Relaxed structures from a DFT study of a free-standing (-101) film of 8 cation layers cut from monoclinic (P21/c) HfO2; with 1 H2O taken up on each face per 35 Å² cell

They can include metastable forms, forms that only their symmetry keeps from distorting, and reference structures, such as a clean host or a free molecule. Many lattices were held, and may come from another functional. Learned potentials proposed many of the starting structures, and made any amorphous part.

A film (4 H, 16 Hf and 34 O atoms), relaxed in r2SCAN+rVV10:
54
Lattice="5.1829 0 0 0 6.6928 0 0 0 33" pbc="T T F"
H 1.859 1.702 6.998
O 2.183 2.526 7.365
H 1.568 4.924 7.727
O 2.092 4.846 8.526
Hf 2.439 2.728 9.311
O 1.377 0.869 9.518
O 3.845 1.225 9.721
Hf 2.755 6.156 9.981
O 3.632 4.202 10.268
O 0.945 3.073 10.655
Hf 0.207 1.127 11.194
O 1.299 5.806 11.412
O 3.962 6.277 11.734
Hf 4.968 4.317 11.805
O 4.27 2.425 12.368
O 1.71 1.28 12.639
Hf 2.37 6.062 13.297
O 1.327 4.086 13.407
O 3.838 4.547 13.662
Hf 2.794 2.584 13.785
O 3.45 0.664 14.434
O 0.849 6.248 14.627
Hf 0.202 4.313 15.237
O 1.246 2.342 15.377
O 3.917 2.817 15.635
Hf 4.962 0.851 15.796
O 4.313 5.609 16.412
O 1.721 4.509 16.588
Hf 2.37 2.573 17.203
O 1.326 0.607 17.364
O 3.837 1.082 17.622
Hf 2.793 5.805 17.762
O 3.441 3.869 18.371
O 0.858 2.76 18.565
Hf 0.202 0.84 19.214
O 1.247 5.569 19.337
O 3.918 6.031 19.592
Hf 4.961 4.055 19.702
O 4.3 2.145 20.358
O 1.676 0.998 20.634
Hf 2.376 5.799 21.194
O 1.371 3.84 21.265
O 3.89 4.31 21.586
Hf 2.799 2.297 21.805
O 3.539 0.351 22.34
O 1.043 5.913 22.735
Hf 0.163 3.96 23.018
O 1.254 2.2 23.278
O 3.968 2.555 23.48
Hf 5.032 0.695 23.688
O 4.679 5.271 24.47
H 4.154 5.192 25.27
O 4.778 0.899 25.633
H 4.457 1.723 26.002

A film (4 H, 16 Hf and 34 O atoms), relaxed in r2SCAN+rVV10:
54
Lattice="5.1829 0 0 0 6.6928 0 0 0 33.3" pbc="T T F"
H 2.437 3.084 6.981
O 2.47 2.428 7.676
H 1.287 5.118 8.254
O 1.987 4.864 8.86
Hf 2.461 2.717 9.612
O 1.381 0.881 9.833
O 3.851 1.221 10.048
Hf 2.75 6.159 10.297
O 3.645 4.21 10.527
O 0.949 3.079 10.97
Hf 0.209 1.135 11.506
O 1.297 5.813 11.728
O 3.959 6.268 12.046
Hf 4.967 4.317 12.107
O 4.253 2.435 12.664
O 1.701 1.283 12.961
Hf 2.367 6.066 13.611
O 1.318 4.09 13.715
O 3.833 4.549 13.975
Hf 2.79 2.59 14.098
O 3.456 0.67 14.738
O 0.852 6.251 14.947
Hf 0.197 4.317 15.549
O 1.243 2.346 15.69
O 3.913 2.82 15.949
Hf 4.958 0.855 16.11
O 4.306 5.613 16.721
O 1.715 4.511 16.904
Hf 2.366 2.577 17.517
O 1.322 0.611 17.679
O 3.834 1.085 17.936
Hf 2.789 5.808 18.076
O 3.438 3.873 18.685
O 0.855 2.764 18.881
Hf 0.199 0.844 19.529
O 1.243 5.573 19.651
O 3.914 6.034 19.907
Hf 4.957 4.058 20.017
O 4.297 2.148 20.674
O 1.674 1.002 20.947
Hf 2.373 5.803 21.508
O 1.367 3.843 21.579
O 3.885 4.313 21.902
Hf 2.795 2.301 22.12
O 3.533 0.355 22.657
O 1.035 5.918 23.044
Hf 0.159 3.964 23.333
O 1.25 2.203 23.593
O 3.965 2.558 23.797
Hf 5.027 0.699 24.004
O 4.68 5.274 24.788
H 4.162 5.197 25.592
O 4.778 0.901 25.95
H 4.456 1.726 26.319

A film (4 H, 16 Hf and 34 O atoms), relaxed in r2SCAN+rVV10:
54
Lattice="5.1829 0 0 0 6.6928 0 0 0 33.7" pbc="T T F"
H 2.448 3.093 7.017
O 2.482 2.435 7.711
H 1.301 5.125 8.289
O 2.002 4.871 8.894
Hf 2.475 2.724 9.647
O 1.395 0.887 9.868
O 3.865 1.228 10.084
Hf 2.764 6.166 10.332
O 3.659 4.217 10.562
O 0.963 3.085 11.006
Hf 0.223 1.142 11.541
O 1.312 5.819 11.763
Hf 4.981 4.324 12.142
O 3.974 6.274 12.08
O 4.265 2.442 12.697
O 1.713 1.289 12.999
Hf 2.382 6.072 13.646
O 1.332 4.097 13.752
O 3.848 4.555 14.01
Hf 2.804 2.597 14.133
O 3.473 0.677 14.771
O 0.87 6.256 14.986
Hf 0.211 4.323 15.585
O 1.258 2.353 15.727
O 3.927 2.826 15.984
Hf 4.972 0.861 16.145
O 4.314 5.621 16.752
O 1.722 4.516 16.948
Hf 2.381 2.583 17.554
O 1.336 0.618 17.716
O 3.849 1.091 17.973
Hf 2.802 5.814 18.114
O 3.461 3.881 18.713
O 0.881 2.767 18.929
Hf 0.212 0.848 19.567
O 1.257 5.582 19.69
O 3.923 6.041 19.948
Hf 4.973 4.065 20.053
O 4.304 2.155 20.701
O 1.672 1.002 21.005
O 1.382 3.864 21.62
Hf 2.389 5.813 21.558
O 3.903 4.317 21.936
Hf 2.815 2.303 22.159
O 3.556 0.359 22.692
O 1.07 5.919 23.141
Hf 0.171 3.972 23.368
O 1.273 2.217 23.616
O 3.986 2.556 23.832
Hf 5.068 0.72 24.053
O 4.588 5.266 24.803
H 3.884 5.013 25.405
O 5.085 1.004 25.989
H 5.037 0.347 26.683
